Relaxed structures from a DFT study of interstitial H at the threading screw (c-type) dislocation in GaN (P63mc)

They can include metastable forms and reference structures, such as a clean host or a free molecule. Learned potentials proposed many of the starting structures, and made any amorphous part.

The defect in the dipole's cell (Ga336HN336, charge -1), relaxed in r2SCAN:
673
Lattice="17.5781 -19.2567 2.5678 20.6375 19.2567 -2.5087 0 0 10.3674" pbc="T T T"
N 16.972 10.522 -1.352
N 15.384 13.283 -1.422
N 23.318 10.561 -1.297
N 24.896 13.335 -1.287
N 20.148 10.542 -1.247
N 18.557 13.295 -1.207
N 21.725 13.321 -1.165
N 20.117 16.081 -0.963
N 23.29 16.097 -0.994
Ga 13.751 8.689 -0.929
Ga 26.526 8.733 -0.865
Ga 15.348 11.442 -0.821
Ga 15.348 5.944 -0.663
Ga 24.937 5.982 -0.653
Ga 16.945 8.694 -0.692
Ga 23.336 8.725 -0.656
Ga 24.926 11.482 -0.723
Ga 20.142 8.709 -0.597
Ga 18.542 11.447 -0.63
Ga 21.734 11.468 -0.598
Ga 16.94 14.19 -0.6
Ga 18.548 5.958 -0.509
Ga 21.743 5.973 -0.503
Ga 20.127 14.211 -0.473
Ga 23.319 14.226 -0.51
Ga 16.959 3.211 -0.326
Ga 20.154 3.222 -0.273
Ga 23.342 3.239 -0.332
Ga 18.508 16.958 -0.271
N 4.239 3.24 -0.249
Ga 21.696 16.968 -0.233
Ga 12.197 0.464 0.022
Ga 15.389 0.469 -0.005
Ga 18.576 0.471 0.008
Ga 21.75 0.482 0.017
Ga 24.899 0.512 -0.007
N 32.807 3.342 0.042
N 7.488 3.227 0.06
N 9.259 0.391 0.236
Ga 2.618 2.29 0.232
Ga 17.013 -2.279 0.328
Ga 23.391 -2.264 0.376
Ga 5.818 2.287 0.355
Ga 34.39 2.294 0.394
Ga 13.828 -2.277 0.488
N 9.048 5.943 0.499
N 31.219 6.022 0.527
Ga 26.571 -2.24 0.591
N 10.618 8.693 0.685
Ga 24.982 -5.021 0.77
N 8.946 -3.135 0.784
N 10.735 3.209 0.806
N 29.474 3.372 0.766
N 29.649 8.765 0.767
N 7.43 -5.914 0.931
Ga 12.245 -5.013 0.92
Ga 10.634 -2.236 0.945
Ga 9.045 2.385 0.872
Ga 31.203 2.478 0.914
Ga 7.388 5.029 0.872
Ga 32.882 5.093 0.892
N 12.22 5.936 0.966
N 28.019 6.041 0.966
N 13.793 8.685 1.027
N 31.372 -3.183 1.085
Ga 8.983 7.773 1.143
N 26.466 8.767 1.088
N 15.394 11.424 1.132
Ga 10.651 -7.758 1.16
Ga 28.152 -5.014 1.159
N 24.892 11.513 1.231
N 5.811 -3.156 1.319
N 15.373 5.912 1.294
N 24.897 5.966 1.301
N 16.967 8.676 1.262
N 23.311 8.726 1.298
N 18.558 11.45 1.323
Ga 29.74 -7.801 1.424
Ga 9.062 -4.974 1.374
N 13.801 3.133 1.436
N 26.48 3.189 1.372
Ga 10.58 5.02 1.387
Ga 29.669 5.14 1.402
N 18.555 5.927 1.446
N 20.141 8.699 1.356
N 21.726 11.48 1.355
N 16.985 14.202 1.352
N 23.306 14.259 1.444
Ga 7.477 -7.76 1.515
N 34.532 -3.2 1.479
Ga 29.741 -2.203 1.499
N 21.732 5.946 1.451
Ga 12.163 7.779 1.527
N 20.141 14.233 1.48
Ga 31.327 -5.044 1.638
N 16.975 3.162 1.631
N 23.333 3.185 1.625
Ga 28.095 7.854 1.582
Ga 13.758 10.526 1.627
N 7.158 -0.365 1.667
N 28.238 0.381 1.695
N 20.157 3.177 1.683
Ga 26.515 10.59 1.733
N 18.556 16.991 1.682
N 21.713 17.005 1.721
Ga 5.874 -5.023 1.791
N 1.014 -0.405 1.847
N 4.157 -0.386 1.806
N 32.888 -0.422 1.797
Ga 26.528 5.071 1.849
Ga 15.349 7.775 1.83
Ga 15.372 13.244 1.809
Ga 7.393 -2.247 1.894
N 36.058 -0.407 1.896
Ga 28.137 2.336 1.884
Ga 13.752 5.024 1.864
Ga 24.929 7.82 1.867
Ga 16.953 10.517 1.878
Ga 23.333 10.564 1.933
Ga 24.924 13.33 1.942
N 29.501 -0.3 2.037
N 12.252 0.291 1.978
N 15.417 0.396 1.951
N 18.594 0.418 1.964
N 21.78 0.426 1.974
N 24.978 0.42 1.956
Ga 18.548 7.785 1.994
Ga 21.742 7.802 2.007
Ga 20.144 10.54 1.983
Ga 18.549 13.274 2.022
Ga 32.907 -2.315 2.107
Ga 12.229 2.22 2.054
Ga 16.953 5.038 2.096
Ga 23.342 5.061 2.098
Ga 21.733 13.303 2.064
Ga 4.242 -2.275 2.188
N 2.608 2.354 2.188
Ga 20.151 5.049 2.166
Ga 23.317 16.063 2.234
N 15.373 -16.028 2.322
N 18.596 -16.022 2.254
N 17.022 -2.332 2.282
N 20.214 -2.324 2.262
N 23.418 -2.322 2.336
Ga 8.802 0.346 2.312
Ga 15.384 2.288 2.318
Ga 24.948 2.321 2.296
N 5.797 2.382 2.304
Ga 20.126 16.041 2.264
N 13.841 -2.355 2.44
Ga 31.32 0.668 2.442
Ga 18.57 2.3 2.399
Ga 21.76 2.309 2.401
N 34.398 2.362 2.358
N 16.996 -13.284 2.513
N 20.206 -13.284 2.514
N 18.619 -5.064 2.488
N 21.815 -5.063 2.53
N 18.608 -10.544 2.613
N 17.017 -7.8 2.638
N 20.214 -7.804 2.618
N 15.424 -5.07 2.592
N 26.652 -2.341 2.57
Ga 34.45 0.444 2.648
Ga 2.589 0.464 2.587
Ga 5.709 0.476 2.586
N 23.419 -13.293 2.691
N 13.806 -13.236 2.676
N 15.413 -10.527 2.698
N 21.813 -10.548 2.684
N 23.413 -7.804 2.75
N 25.012 -5.054 2.725
Ga 17.011 -0.449 2.703
Ga 20.192 -0.443 2.704
Ga 23.382 -0.43 2.729
Ga 26.589 -0.424 2.733
Ga 37.638 0.455 2.657
Ga 16.991 -16.971 2.803
N 13.817 -7.797 2.81
Ga 13.848 -0.454 2.756
N 8.96 2.272 2.829
N 7.417 5.057 2.825
N 32.855 5.144 2.849
N 25.013 -10.559 2.911
N 12.203 -10.506 2.935
N 12.235 -5.077 2.872
N 10.68 -2.413 2.905
N 31.14 2.632 2.911
N 26.601 -7.811 3.022
Ga 18.623 -3.196 2.981
Ga 21.811 -3.188 3.011
Ga 4.19 3.212 2.977
Ga 15.403 -14.22 3.139
Ga 18.597 -14.221 3.065
Ga 21.785 -14.222 3.149
N 10.61 -7.75 3.117
N 28.204 -5.075 3.116
Ga 15.449 -3.202 3.073
Ga 10.716 -0.528 3.11
N 9.028 7.759 3.101
Ga 17.013 -11.467 3.247
Ga 20.197 -11.466 3.243
Ga 17.033 -5.951 3.21
Ga 20.213 -5.949 3.182
Ga 25.011 -3.167 3.172
Ga 18.615 -8.709 3.262
Ga 21.797 -8.708 3.321
Ga 23.395 -5.944 3.303
N 9.01 -4.977 3.335
Ga 7.37 3.178 3.272
Ga 32.862 3.269 3.309
N 10.625 4.967 3.349
Ga 23.38 -11.472 3.401
Ga 13.836 -11.435 3.41
Ga 15.436 -8.702 3.355
N 29.786 -7.814 3.381
Ga 13.857 -5.96 3.395
Ga 12.304 -3.229 3.373
N 29.94 -2.483 3.447
N 29.593 5.143 3.353
Ga 24.973 -8.718 3.529
N 7.429 -7.734 3.472
N 12.204 7.743 3.485
N 28.052 7.848 3.538
Ga 12.241 -8.681 3.59
Ga 26.561 -5.959 3.584
N 31.421 -5.107 3.588
N 13.794 10.513 3.583
Ga 10.649 -11.425 3.718
Ga 10.656 -5.917 3.74
N 5.842 -4.969 3.749
Ga 28.204 -3.235 3.666
Ga 8.975 5.919 3.723
Ga 31.284 5.984 3.749
N 26.482 10.591 3.689
N 27.967 2.287 3.832
N 13.797 4.981 3.821
N 26.461 5.061 3.807
N 15.38 7.754 3.786
N 24.896 7.813 3.822
N 16.973 10.52 3.831
N 15.388 13.277 3.761
Ga 9.061 -8.669 3.925
Ga 28.15 -8.722 3.853
N 7.427 -2.163 3.853
N 18.559 7.771 3.947
Ga 10.572 8.689 3.913
N 20.147 10.541 3.936
N 23.315 10.566 3.887
N 24.894 13.341 3.898
Ga 29.754 -5.977 4
Ga 9.078 -3.154 3.989
N 33.008 -2.298 4.046
N 12.241 2.178 3.998
Ga 10.562 3.135 3.999
Ga 29.62 3.303 3.957
N 16.971 5.008 4.05
N 21.73 7.791 3.96
Ga 29.699 8.746 3.994
N 18.561 13.292 3.974
N 21.726 13.322 4.018
N 4.252 -2.227 4.144
Ga 29.779 -0.661 4.057
N 20.145 5.024 4.12
N 23.309 5.04 4.051
Ga 7.475 -5.914 4.159
N 24.88 2.286 4.249
Ga 12.154 5.925 4.193
Ga 28.088 6.026 4.213
N 20.121 16.078 4.22
N 23.291 16.098 4.19
Ga 31.405 -3.317 4.342
N 15.386 2.247 4.271
Ga 13.751 8.688 4.255
Ga 26.511 8.756 4.322
N 18.564 2.265 4.353
N 21.734 2.275 4.355
Ga 15.35 11.437 4.363
Ga 5.891 -3.167 4.545
N 31.352 0.421 4.506
N 2.64 0.504 4.54
N 5.844 0.538 4.519
Ga 15.347 5.943 4.521
Ga 24.922 5.993 4.53
Ga 16.945 8.693 4.492
Ga 23.33 8.731 4.528
Ga 24.92 11.49 4.463
N 34.512 0.491 4.602
N 37.673 0.494 4.612
Ga 26.513 3.262 4.6
Ga 20.14 8.71 4.586
Ga 18.542 11.445 4.553
Ga 21.732 11.469 4.586
Ga 16.945 14.183 4.58
Ga 34.537 -3.248 4.705
N 13.778 -0.502 4.713
N 16.982 -0.486 4.658
N 20.165 -0.48 4.659
N 23.322 -0.479 4.682
N 26.41 -0.485 4.692
Ga 13.745 3.198 4.659
Ga 18.546 5.958 4.675
Ga 21.738 5.975 4.681
Ga 20.128 14.209 4.711
Ga 23.318 14.228 4.674
N 16.988 -16.912 4.76
N 18.604 -3.221 4.936
Ga 7.501 -0.399 4.906
Ga 28.032 0.513 4.893
N 4.243 3.24 4.934
Ga 16.958 3.211 4.858
Ga 20.151 3.223 4.911
Ga 23.332 3.243 4.854
Ga 18.515 16.95 4.917
N 18.598 -14.172 5.019
N 15.397 -3.223 5.029
N 21.808 -3.222 4.968
Ga 32.902 -0.514 4.976
Ga 4.25 -0.445 5.04
Ga 21.698 16.968 4.951
N 15.397 -14.171 5.095
N 21.794 -14.167 5.102
N 20.214 -5.962 5.137
N 25.016 -3.224 5.133
Ga 1.048 -0.458 5.075
Ga 36.079 -0.476 5.122
N 10.463 -0.399 5.091
N 17.004 -11.436 5.202
N 20.205 -11.438 5.196
N 18.61 -8.699 5.215
N 17.01 -5.957 5.165
Ga 12.197 0.465 5.206
Ga 15.389 0.469 5.179
Ga 18.575 0.472 5.192
Ga 21.748 0.483 5.201
Ga 24.896 0.513 5.174
N 7.489 3.227 5.243
N 15.409 -8.686 5.309
N 21.813 -8.706 5.275
N 23.418 -5.968 5.259
N 12.169 -3.193 5.336
N 32.855 3.247 5.257
N 23.406 -11.454 5.355
N 13.81 -11.408 5.365
N 13.799 -5.947 5.352
N 9.259 0.392 5.421
Ga 2.623 2.289 5.416
Ga 15.387 -16.059 5.534
Ga 18.584 -16.05 5.48
N 12.201 -8.676 5.547
N 25.01 -8.729 5.485
N 26.61 -5.979 5.542
Ga 17.013 -2.279 5.512
Ga 20.202 -2.276 5.49
Ga 5.82 2.287 5.539
N 28.229 -3.213 5.621
Ga 23.389 -2.264 5.559
Ga 34.47 2.257 5.58
Ga 17.004 -13.3 5.741
Ga 20.186 -13.297 5.743
N 10.606 -11.42 5.674
N 10.591 -5.915 5.7
Ga 18.616 -5.029 5.718
Ga 13.828 -2.276 5.672
N 9.048 5.94 5.682
N 31.237 5.982 5.707
Ga 18.605 -10.542 5.842
N 28.196 -8.741 5.811
Ga 20.206 -7.785 5.848
Ga 15.431 -5.028 5.823
Ga 21.802 -5.028 5.759
Ga 26.566 -2.242 5.771
Ga 31.281 2.254 5.808
Ga 13.84 -13.266 5.91
Ga 23.37 -13.306 5.917
Ga 15.429 -10.528 5.931
Ga 21.789 -10.545 5.913
N 9.019 -8.671 5.88
Ga 17.023 -7.78 5.87
N 29.597 3.22 5.905
N 10.617 8.687 5.869
Ga 13.837 -7.775 6.041
Ga 23.39 -7.79 5.978
N 29.794 -5.974 5.958
Ga 24.981 -5.023 5.952
N 8.946 -3.132 5.968
N 10.736 3.208 5.99
N 29.659 8.746 5.95
Ga 24.974 -10.562 6.138
N 7.428 -5.907 6.115
Ga 12.246 -5.01 6.104
Ga 10.634 -2.235 6.129
Ga 9.046 2.384 6.056
Ga 7.387 5.028 6.056
Ga 32.882 5.039 6.078
N 12.221 5.934 6.15
Ga 12.241 -10.52 6.164
Ga 26.563 -7.8 6.248
N 28.071 5.978 6.167
N 13.793 8.68 6.21
Ga 10.651 -7.751 6.344
Ga 28.143 -5.035 6.336
N 31.397 -3.202 6.269
Ga 8.982 7.769 6.327
N 26.486 8.743 6.277
N 15.395 11.414 6.316
N 16.969 8.671 6.446
N 24.9 11.504 6.417
N 5.811 -3.154 6.503
N 15.374 5.91 6.478
N 24.912 5.955 6.486
N 20.146 8.694 6.54
N 23.319 8.72 6.483
N 18.564 11.439 6.506
N 21.73 11.477 6.54
N 16.998 14.172 6.531
Ga 29.741 -7.804 6.608
Ga 9.062 -4.971 6.558
Ga 29.713 -2.285 6.621
N 13.802 3.132 6.62
N 26.52 3.167 6.56
Ga 10.58 5.018 6.571
Ga 29.723 5.026 6.561
N 18.558 5.924 6.63
N 21.738 5.942 6.636
N 23.309 14.257 6.628
Ga 7.475 -7.753 6.699
N 34.548 -3.208 6.656
Ga 12.163 7.777 6.711
N 20.143 14.231 6.665
Ga 31.333 -5.056 6.831
N 16.977 3.161 6.815
N 23.344 3.181 6.811
Ga 28.118 7.815 6.765
Ga 13.758 10.521 6.811
N 7.159 -0.364 6.851
N 32.917 -0.433 6.938
N 28.234 0.349 6.865
N 20.161 3.175 6.868
Ga 26.523 10.575 6.917
N 18.551 16.988 6.872
N 21.713 17.005 6.905
Ga 5.873 -5.02 6.976
N 1.018 -0.407 7.031
N 4.158 -0.385 6.99
Ga 13.753 5.022 7.048
Ga 26.543 5.051 7.034
Ga 15.35 7.773 7.014
Ga 15.375 13.234 6.993
Ga 7.394 -2.245 7.078
N 36.066 -0.418 7.083
N 15.417 0.395 7.135
N 18.594 0.418 7.147
N 24.982 0.41 7.138
Ga 28.177 2.294 7.064
Ga 24.937 7.81 7.052
Ga 16.956 10.512 7.062
Ga 23.337 10.559 7.117
Ga 24.928 13.325 7.126
N 29.504 -0.358 7.16
N 12.252 0.289 7.162
N 21.781 0.424 7.158
Ga 12.23 2.219 7.238
Ga 18.551 7.782 7.178
Ga 21.746 7.798 7.192
Ga 20.149 10.534 7.168
Ga 18.558 13.26 7.207
Ga 21.736 13.301 7.248
Ga 32.927 -2.333 7.264
Ga 16.955 5.037 7.28
Ga 23.35 5.056 7.283
N 18.606 -16.02 7.436
Ga 4.243 -2.273 7.372
N 20.212 -2.324 7.446
N 2.612 2.354 7.373
Ga 20.154 5.047 7.351
Ga 20.127 16.041 7.449
Ga 23.317 16.062 7.418
N 15.4 -16.022 7.493
N 17.021 -2.333 7.466
N 23.412 -2.325 7.519
Ga 8.803 0.347 7.496
Ga 15.385 2.287 7.502
Ga 24.962 2.312 7.478
N 34.443 2.336 7.542
N 5.798 2.383 7.488
N 13.84 -2.356 7.624
Ga 18.572 2.299 7.583
Ga 21.765 2.308 7.586
N 16.999 -13.283 7.697
N 20.207 -13.284 7.698
N 18.616 -5.066 7.672
N 21.811 -5.064 7.714
Ga 31.347 0.412 7.686
N 18.607 -10.545 7.796
N 17.014 -7.803 7.823
N 20.212 -7.805 7.802
N 15.422 -5.072 7.776
N 26.638 -2.357 7.752
Ga 34.462 0.43 7.835
Ga 2.59 0.465 7.771
Ga 5.71 0.477 7.771
Ga 37.642 0.453 7.839
N 13.8 -13.268 7.865
N 23.419 -13.296 7.875
N 15.408 -10.537 7.884
N 21.811 -10.549 7.868
N 23.41 -7.808 7.933
N 25.004 -5.063 7.908
Ga 13.848 -0.455 7.94
Ga 17.011 -0.45 7.887
Ga 20.192 -0.443 7.888
Ga 23.382 -0.433 7.913
Ga 26.585 -0.438 7.925
N 31.259 2.3 7.862
Ga 17.008 -16.972 7.984
N 13.816 -7.803 7.994
N 8.961 2.273 8.014
N 7.417 5.058 8.009
N 32.841 5.08 8.023
N 25.009 -10.566 8.094
N 12.203 -10.52 8.12
N 12.235 -5.08 8.056
N 10.68 -2.415 8.089
Ga 18.6 -14.221 8.249
N 26.591 -7.831 8.204
Ga 18.621 -3.197 8.165
Ga 21.807 -3.19 8.195
Ga 4.192 3.212 8.161
Ga 15.413 -14.226 8.326
Ga 21.785 -14.223 8.333
N 10.611 -7.757 8.301
N 28.176 -5.135 8.291
Ga 15.448 -3.203 8.257
Ga 10.716 -0.529 8.294
N 9.028 7.759 8.285
Ga 17.013 -11.468 8.432
Ga 20.197 -11.467 8.427
Ga 18.613 -8.71 8.446
Ga 17.031 -5.954 8.395
Ga 20.21 -5.95 8.366
Ga 24.998 -3.176 8.356
Ga 32.845 3.183 8.447
Ga 15.433 -8.709 8.539
Ga 21.794 -8.71 8.505
Ga 23.388 -5.948 8.486
N 9.011 -4.981 8.519
N 29.872 -2.643 8.54
Ga 7.37 3.178 8.456
N 10.625 4.967 8.533
N 29.652 5.006 8.521
Ga 13.83 -11.456 8.595
Ga 23.377 -11.475 8.585
N 29.784 -7.827 8.564
Ga 13.856 -5.964 8.58
Ga 12.304 -3.232 8.557
Ga 24.966 -8.729 8.714
N 7.434 -7.742 8.656
N 12.204 7.744 8.669
N 28.075 7.801 8.718
Ga 12.241 -8.692 8.774
Ga 26.538 -5.988 8.773
N 31.419 -5.13 8.778
Ga 28.144 -3.313 8.85
N 13.792 10.514 8.768
Ga 10.653 -11.456 8.9
Ga 10.656 -5.922 8.924
N 5.844 -4.972 8.933
Ga 8.976 5.92 8.907
Ga 31.291 5.951 8.935
N 26.49 10.573 8.871
Ga 28.147 -8.73 9.037
N 7.427 -2.165 9.037
N 28.002 2.231 9.025
N 13.798 4.981 9.005
N 26.477 5.034 8.987
N 15.38 7.755 8.97
N 24.904 7.801 9.005
Ga 9.065 -8.683 9.107
Ga 29.607 -0.881 9.137
N 18.559 7.772 9.131
N 21.734 7.79 9.144
Ga 10.571 8.69 9.096
Ga 29.747 -5.993 9.184
Ga 9.078 -3.156 9.173
N 33.033 -2.379 9.206
N 12.242 2.178 9.182
Ga 10.562 3.135 9.183
Ga 29.679 3.173 9.192
N 16.972 5.008 9.234
N 23.317 5.037 9.235
Ga 29.704 8.731 9.178
Ga 7.477 -5.92 9.342
N 4.252 -2.227 9.328
N 20.148 5.024 9.304
N 24.893 2.28 9.428
Ga 12.154 5.926 9.377
Ga 28.121 5.967 9.385
Ga 31.385 -3.328 9.513
N 31.323 -0.143 9.506
N 15.387 2.247 9.455
N 18.566 2.265 9.537
N 21.739 2.275 9.539
Ga 5.892 -3.169 9.728
N 2.636 0.504 9.724
N 5.842 0.538 9.703
N 16.982 -0.487 9.841
N 20.166 -0.481 9.842
N 34.469 0.484 9.793
N 37.663 0.496 9.794
Ga 13.745 3.198 9.842
Ga 26.536 3.241 9.784
N 16.998 -16.914 9.942
Ga 34.552 -3.291 9.889
N 13.779 -0.503 9.896
N 23.324 -0.48 9.865
N 26.415 -0.484 9.886
N 18.604 -3.222 10.12
Ga 7.5 -0.399 10.089
Ga 28.059 0.486 10.099
H 31.081 0.688 10.08
N 18.598 -14.173 10.203
N 15.396 -3.224 10.213
N 21.809 -3.222 10.152
Ga 32.966 -0.64 10.21
Ga 4.247 -0.445 10.223
N 15.398 -14.18 10.282
N 21.795 -14.167 10.286
N 17.009 -5.959 10.349
N 20.214 -5.962 10.321
N 25.018 -3.224 10.318
Ga 1.042 -0.457 10.259
Ga 36.068 -0.467 10.306
N 10.462 -0.4 10.275
N 17.003 -11.439 10.386
N 20.205 -11.438 10.38
N 18.61 -8.7 10.399
N 23.419 -5.968 10.443
N 23.406 -11.453 10.539
N 13.803 -11.432 10.547
N 15.406 -8.694 10.493
N 21.813 -8.706 10.459
N 13.799 -5.951 10.536
N 12.168 -3.196 10.52
Ga 15.399 -16.066 10.731
Ga 18.588 -16.05 10.665
N 12.2 -8.687 10.73
N 25.011 -8.728 10.671
N 26.613 -5.974 10.732
Ga 20.202 -2.276 10.674
N 28.241 -3.194 10.813
Ga 17.002 -13.302 10.926
Ga 20.186 -13.296 10.927
N 10.607 -11.451 10.856
N 10.591 -5.921 10.884
Ga 18.616 -5.03 10.902
Ga 21.802 -5.028 10.943
Ga 18.604 -10.543 11.027
N 28.196 -8.741 10.995
Ga 20.205 -7.786 11.032
Ga 15.43 -5.03 11.007
Ga 13.823 -13.298 11.09
Ga 23.37 -13.305 11.101
Ga 15.422 -10.539 11.113
Ga 21.789 -10.545 11.097
N 9.021 -8.685 11.063
Ga 17.021 -7.784 11.053
N 29.79 -5.973 11.141
Ga 13.835 -7.781 11.224
Ga 23.39 -7.789 11.162
Ga 24.975 -10.561 11.323
Ga 12.238 -10.534 11.346
Ga 26.566 -7.795 11.435
